Relaxed structures from a DFT study of OSiO adsorbed on Mo(110)

They can include metastable forms and reference structures, such as a clean host or a free molecule. Learned potentials proposed many of the starting structures, and made any amorphous part.

A slab (Mo64O2Si), relaxed in rev-vdW-DF2 with the first 32 atoms held:
67
Lattice="10.9074 0 0 -3.6358 10.2836 0 0 0 22.5" pbc="T T F"
Mo 0 0 6
Mo 2.727 0 6
Mo 5.454 0 6
Mo 8.181 0 6
Mo -0.909 2.571 6
Mo 1.818 2.571 6
Mo 4.545 2.571 6
Mo 7.272 2.571 6
Mo -1.818 5.142 6
Mo 0.909 5.142 6
Mo 3.636 5.142 6
Mo 6.363 5.142 6
Mo -2.727 7.713 6
Mo 0 7.713 6
Mo 2.727 7.713 6
Mo 5.454 7.713 6
Mo 0.909 1.285 8.226
Mo 3.636 1.285 8.226
Mo 6.363 1.285 8.226
Mo 9.089 1.285 8.226
Mo 0 3.856 8.226
Mo 2.727 3.856 8.226
Mo 5.454 3.856 8.226
Mo 8.181 3.856 8.226
Mo -0.909 6.427 8.226
Mo 1.818 6.427 8.226
Mo 4.545 6.427 8.226
Mo 7.272 6.427 8.226
Mo -1.818 8.998 8.226
Mo 0.909 8.998 8.226
Mo 3.636 8.998 8.226
Mo 6.363 8.998 8.226
Mo 2.725 0.019 10.445
Mo 6.344 5.132 10.45
Mo -0.003 0.012 10.46
Mo 8.179 0.005 10.453
Mo -0.906 2.575 10.456
Mo 1.817 2.574 10.468
Mo 4.543 2.571 10.466
Mo 7.272 2.574 10.456
Mo -1.808 5.141 10.459
Mo 0.915 5.141 10.45
Mo 3.623 5.142 10.455
Mo -0.017 7.715 10.484
Mo 2.728 7.706 10.466
Mo 5.449 7.698 10.481
Mo 8.173 7.716 10.485
Mo 1.812 10.281 10.457
Mo 0.904 1.268 12.61
Mo 3.607 1.269 12.593
Mo 6.349 1.302 12.605
Mo 9.086 1.275 12.61
Mo 8.174 3.848 12.594
Mo -0.012 3.88 12.597
Mo 2.735 3.88 12.597
Mo 5.449 3.858 12.581
Mo 7.324 6.34 12.628
Mo -0.837 6.372 12.646
Mo 1.85 6.448 12.604
Mo 0.897 9.007 12.597
Mo 3.541 9.062 12.604
Mo 4.593 6.494 12.671
Mo -1.874 9.004 12.653
Mo 6.24 9.083 12.65
O -2.152 7.312 14.027
O 6.137 7.366 14.06
Si 7.472 8.151 14.95

A slab (Mo64O2Si), relaxed in rev-vdW-DF2 with the first 32 atoms held:
67
Lattice="10.9074 0 0 -3.6358 10.2836 0 0 0 22.5" pbc="T T F"
Mo 0 0 6
Mo 2.727 0 6
Mo 5.454 0 6
Mo 8.181 0 6
Mo -0.909 2.571 6
Mo 1.818 2.571 6
Mo 4.545 2.571 6
Mo 7.272 2.571 6
Mo -1.818 5.142 6
Mo 0.909 5.142 6
Mo 3.636 5.142 6
Mo 6.363 5.142 6
Mo -2.727 7.713 6
Mo 0 7.713 6
Mo 2.727 7.713 6
Mo 5.454 7.713 6
Mo 0.909 1.285 8.226
Mo 3.636 1.285 8.226
Mo 6.363 1.285 8.226
Mo 9.089 1.285 8.226
Mo 0 3.856 8.226
Mo 2.727 3.856 8.226
Mo 5.454 3.856 8.226
Mo 8.181 3.856 8.226
Mo -0.909 6.427 8.226
Mo 1.818 6.427 8.226
Mo 4.545 6.427 8.226
Mo 7.272 6.427 8.226
Mo -1.818 8.998 8.226
Mo 0.909 8.998 8.226
Mo 3.636 8.998 8.226
Mo 6.363 8.998 8.226
Mo 1.808 2.557 10.449
Mo 5.473 7.74 10.427
Mo 0.001 0.002 10.464
Mo 2.735 0 10.473
Mo 8.18 0.011 10.46
Mo -0.912 2.578 10.472
Mo 4.536 2.582 10.482
Mo 7.258 2.58 10.463
Mo 0.922 5.137 10.483
Mo 3.63 5.133 10.49
Mo 6.365 5.149 10.453
Mo 9.084 5.141 10.454
Mo -2.716 7.716 10.46
Mo 0.013 7.703 10.462
Mo 2.733 7.717 10.454
Mo 1.819 10.278 10.453
Mo 0.89 1.259 12.595
Mo 3.613 1.252 12.578
Mo 6.375 1.251 12.596
Mo 9.09 1.274 12.601
Mo -0.024 3.825 12.578
Mo 8.124 3.863 12.603
Mo -0.947 6.428 12.596
Mo 7.301 6.415 12.607
Mo 4.605 6.513 12.572
Mo 0.935 8.946 12.603
Mo -1.829 8.994 12.602
Mo 3.615 9.021 12.607
Mo 6.371 9.009 12.584
Mo 2.696 3.813 12.673
Mo 5.479 3.809 12.689
Mo 1.765 6.437 12.688
O 4.139 3.638 14.326
O 2.047 5.116 14.326
Si 3.74 5.293 14.618

A slab (Mo64O2Si), relaxed in rev-vdW-DF2 with the first 32 atoms held:
67
Lattice="10.9074 0 0 -3.6358 10.2836 0 0 0 22.5" pbc="T T F"
Mo 0 0 6
Mo 2.727 0 6
Mo 5.454 0 6
Mo 8.181 0 6
Mo -0.909 2.571 6
Mo 1.818 2.571 6
Mo 4.545 2.571 6
Mo 7.272 2.571 6
Mo -1.818 5.142 6
Mo 0.909 5.142 6
Mo 3.636 5.142 6
Mo 6.363 5.142 6
Mo -2.727 7.713 6
Mo 0 7.713 6
Mo 2.727 7.713 6
Mo 5.454 7.713 6
Mo 0.909 1.285 8.226
Mo 3.636 1.285 8.226
Mo 6.363 1.285 8.226
Mo 9.089 1.285 8.226
Mo 0 3.856 8.226
Mo 2.727 3.856 8.226
Mo 5.454 3.856 8.226
Mo 8.181 3.856 8.226
Mo -0.909 6.427 8.226
Mo 1.818 6.427 8.226
Mo 4.545 6.427 8.226
Mo 7.272 6.427 8.226
Mo -1.818 8.998 8.226
Mo 0.909 8.998 8.226
Mo 3.636 8.998 8.226
Mo 6.363 8.998 8.226
Mo 9.988 2.557 10.449
Mo 2.746 7.74 10.426
Mo 0.008 -0.001 10.472
Mo 5.453 0.011 10.46
Mo 8.182 0.002 10.464
Mo 1.808 2.582 10.482
Mo 4.531 2.58 10.462
Mo 7.268 2.578 10.472
Mo -1.805 5.136 10.482
Mo 0.903 5.133 10.491
Mo 3.638 5.149 10.453
Mo 6.357 5.141 10.453
Mo -2.714 7.703 10.462
Mo 0.006 7.717 10.453
Mo 5.464 7.715 10.46
Mo -0.908 10.278 10.453
Mo 0.887 1.251 12.578
Mo 3.648 1.25 12.596
Mo 6.362 1.274 12.601
Mo 9.071 1.259 12.595
Mo 8.156 3.824 12.578
Mo 5.396 3.863 12.603
Mo 4.574 6.415 12.607
Mo 7.235 6.427 12.596
Mo 1.879 6.513 12.571
Mo -1.792 8.946 12.603
Mo 0.887 9.021 12.607
Mo 3.644 9.01 12.584
Mo 6.352 8.994 12.601
Mo -0.031 3.812 12.675
Mo 2.753 3.809 12.689
Mo -0.962 6.436 12.689
O 1.415 3.638 14.327
O -0.677 5.117 14.327
Si 1.016 5.293 14.617

A slab (Mo64O2Si), relaxed in rev-vdW-DF2 with the first 32 atoms held:
67
Lattice="10.9074 0 0 -3.6358 10.2836 0 0 0 22.5" pbc="T T F"
Mo 0 0 6
Mo 2.727 0 6
Mo 5.454 0 6
Mo 8.181 0 6
Mo -0.909 2.571 6
Mo 1.818 2.571 6
Mo 4.545 2.571 6
Mo 7.272 2.571 6
Mo -1.818 5.142 6
Mo 0.909 5.142 6
Mo 3.636 5.142 6
Mo 6.363 5.142 6
Mo -2.727 7.713 6
Mo 0 7.713 6
Mo 2.727 7.713 6
Mo 5.454 7.713 6
Mo 0.909 1.285 8.226
Mo 3.636 1.285 8.226
Mo 6.363 1.285 8.226
Mo 9.089 1.285 8.226
Mo 0 3.856 8.226
Mo 2.727 3.856 8.226
Mo 5.454 3.856 8.226
Mo 8.181 3.856 8.226
Mo -0.909 6.427 8.226
Mo 1.818 6.427 8.226
Mo 4.545 6.427 8.226
Mo 7.272 6.427 8.226
Mo -1.818 8.998 8.226
Mo 0.909 8.998 8.226
Mo 3.636 8.998 8.226
Mo 6.363 8.998 8.226
Mo 6.377 5.125 10.436
Mo 9.084 5.141 10.446
Mo 5.461 7.74 10.442
Mo -0.003 0.007 10.464
Mo 2.731 0.002 10.454
Mo 5.459 0 10.472
Mo 8.17 0.013 10.463
Mo 1.815 2.561 10.459
Mo 4.547 2.573 10.462
Mo 7.261 2.573 10.476
Mo 9.993 2.574 10.479
Mo 0.903 5.145 10.48
Mo 3.622 5.144 10.482
Mo -2.724 7.712 10.452
Mo 0.001 7.712 10.457
Mo 2.728 7.729 10.486
Mo 4.69 6.414 12.541
Mo 6.359 1.244 12.598
Mo 9.071 1.247 12.619
Mo 0.903 1.281 12.589
Mo 3.612 1.313 12.62
Mo 2.794 3.795 12.65
Mo -0.063 3.864 12.591
Mo 8.159 3.861 12.588
Mo -0.91 6.439 12.606
Mo 7.283 6.428 12.594
Mo -1.831 9.008 12.594
Mo 0.844 9.019 12.598
Mo 6.36 9.028 12.574
Mo 5.41 3.899 12.683
Mo 1.693 6.448 12.716
Mo 3.566 8.956 12.69
O 3.367 7.161 14.003
O 2.067 4.968 14.232
Si 3.586 5.547 14.874
